Relaxed surfaces of PbHfO3 (Pbam)

Miller indices refer to the conventional cell with roughly a = 5.9 Å, b = 11.7 Å, c = 8.2 Å. A slab's termination, or an adsorbate's site, needn't be the most stable one. Unless it was free, the lattice is the bulk crystal's, which may come from another functional.

A (001) slab (16 Hf, 48 O and 16 Pb atoms), relaxed in r2SCAN:
80
Lattice="5.87 0 0 0 11.7334 0 0 0 31.3736" pbc="T T F"
Pb 5.029 1.573 7.328
Pb 2.094 4.294 7.328
O 1.289 2.182 7.673
O 4.224 3.684 7.673
O 5.666 0.18 9.128
O 2.731 5.686 9.128
O 5.822 5.97 9.402
O 2.887 11.63 9.402
Hf 1.551 1.379 9.559
Hf 4.486 4.487 9.559
O 3.119 8.666 9.648
O 0.184 8.935 9.648
Hf 1.482 7.331 9.672
Hf 4.417 10.269 9.672
O 2.876 2.894 10.041
O 5.811 2.973 10.041
Pb 4.575 1.616 11.503
Pb 1.64 4.251 11.503
O 1.214 0.989 11.593
O 4.149 4.877 11.593
O 1.69 7.13 11.59
Pb 4.296 7.37 11.591
Pb 1.361 10.23 11.591
O 4.625 10.471 11.59
O 5.797 2.903 13.312
O 2.862 2.964 13.312
O 3.164 8.615 13.462
O 0.229 8.985 13.462
Hf 1.493 1.459 13.606
Hf 4.428 4.407 13.606
Hf 1.433 7.326 13.696
Hf 4.368 10.274 13.696
O 5.777 5.975 13.795
O 2.842 11.625 13.795
O 5.823 0.027 14.023
O 2.888 5.84 14.023
Pb 4.163 7.298 15.626
Pb 1.228 10.302 15.626
Pb 4.642 1.431 15.747
O 1.37 1.807 15.657
O 4.305 4.059 15.657
Pb 1.707 4.436 15.747
O 1.565 7.674 15.717
O 4.5 9.926 15.717
O 2.982 5.894 17.35
O 0.047 11.706 17.35
O 3.028 0.108 17.579
O 0.093 5.759 17.579
Hf 1.502 1.459 17.677
Hf 4.437 4.408 17.677
Hf 1.442 7.326 17.767
Hf 4.377 10.274 17.767
O 5.641 2.749 17.912
O 2.706 3.118 17.912
O 0.073 8.831 18.062
O 3.008 8.769 18.062
O 1.245 1.263 19.784
Pb 4.509 1.503 19.783
Pb 1.574 4.364 19.783
O 4.18 4.604 19.784
O 1.721 6.856 19.78
O 4.656 10.744 19.78
Pb 4.23 7.482 19.871
Pb 1.295 10.118 19.871
O 0.059 8.76 21.332
O 2.994 8.84 21.332
Hf 1.453 1.464 21.702
O 5.686 2.799 21.725
O 2.751 3.068 21.725
Hf 4.388 4.402 21.702
Hf 1.384 7.246 21.815
Hf 4.319 10.354 21.815
O 2.983 0.104 21.971
O 0.048 5.763 21.971
O 3.139 6.047 22.246
O 0.204 11.553 22.246
O 1.647 8.049 23.701
O 4.582 9.551 23.701
Pb 3.776 7.439 24.045
Pb 0.841 10.161 24.045

A (110) slab (16 Hf, 48 O and 16 Pb atoms), relaxed in r2SCAN with the first 33 atoms held:
80
Lattice="8.1868 0 0 0 13.1199 0 0 0 25.2005" pbc="T T F"
Hf 2.044 9.806 10.616
Hf 6.143 9.806 10.616
O 0 10.201 10.608
O 1.896 1.313 11.232
O 6.291 1.313 11.232
O 1.896 7.873 11.232
O 6.291 7.873 11.232
Hf 2.044 5.94 11.849
Hf 6.143 5.94 11.849
O 0 5.545 11.857
Pb 4.093 12.295 12.092
Pb 0 12.336 12.155
O 4.093 6.064 12.27
O 2.275 10.682 12.451
O 5.912 10.682 12.451
O 2.275 3.973 12.75
O 5.912 3.973 12.75
Hf 2.044 1.979 13.149
Hf 6.143 1.979 13.149
O 4.093 1.567 13.302
O 0 2.209 13.47
Pb 0 8.392 13.464
Pb 4.093 8.467 13.459
O 1.697 0 13.857
O 6.49 0 13.857
O 1.697 6.56 13.857
O 6.49 6.56 13.857
O 0 10.91 14.244
Pb 0 4.728 14.25
Pb 4.093 4.653 14.255
O 4.093 11.553 14.412
Hf 2.044 11.141 14.565
Hf 6.143 11.141 14.565
O 2.429 6.362 7.134
O 5.757 6.362 7.134
Pb 4.093 7.731 7.163
O 4.093 4.18 7.99
O 0 4.587 8.037
Hf 2.09 4.683 8.059
Hf 6.096 4.683 8.059
Pb 0 10.868 8.219
Pb 4.093 11.3 8.369
O 1.534 9.209 8.649
O 6.653 9.209 8.649
O 1.96 2.611 8.659
O 6.227 2.611 8.659
Pb 0 7.565 8.944
O 0 0.469 9.033
O 4.093 0.616 9.046
Hf 1.98 0.731 9.38
Hf 6.207 0.731 9.38
O 2.172 11.787 9.573
O 6.014 11.787 9.573
O 2.185 5.099 9.969
O 6.002 5.099 9.969
Pb 4.093 3.21 10.056
Pb 0 3.429 10.173
O 4.093 9.909 10.198
O 2.287 9.154 14.912
O 5.9 9.154 14.912
O 2.26 2.424 15.335
O 5.927 2.424 15.335
O 4.093 7.03 15.348
Pb 4.093 0.819 15.584
Pb 0 0.354 15.743
Hf 2.081 7.29 15.906
Hf 6.106 7.29 15.906
O 0 7.784 15.887
O 1.953 5.249 16.413
O 6.234 5.249 16.413
O 1.526 11.667 16.427
O 6.66 11.667 16.427
Hf 2.047 3.451 16.975
Hf 6.139 3.451 16.975
Pb 0 10.051 17.196
O 0 3.102 17.383
O 4.093 3.172 17.486
O 2.474 8.175 17.618
O 5.713 8.175 17.618
Pb 4.093 9.511 17.946
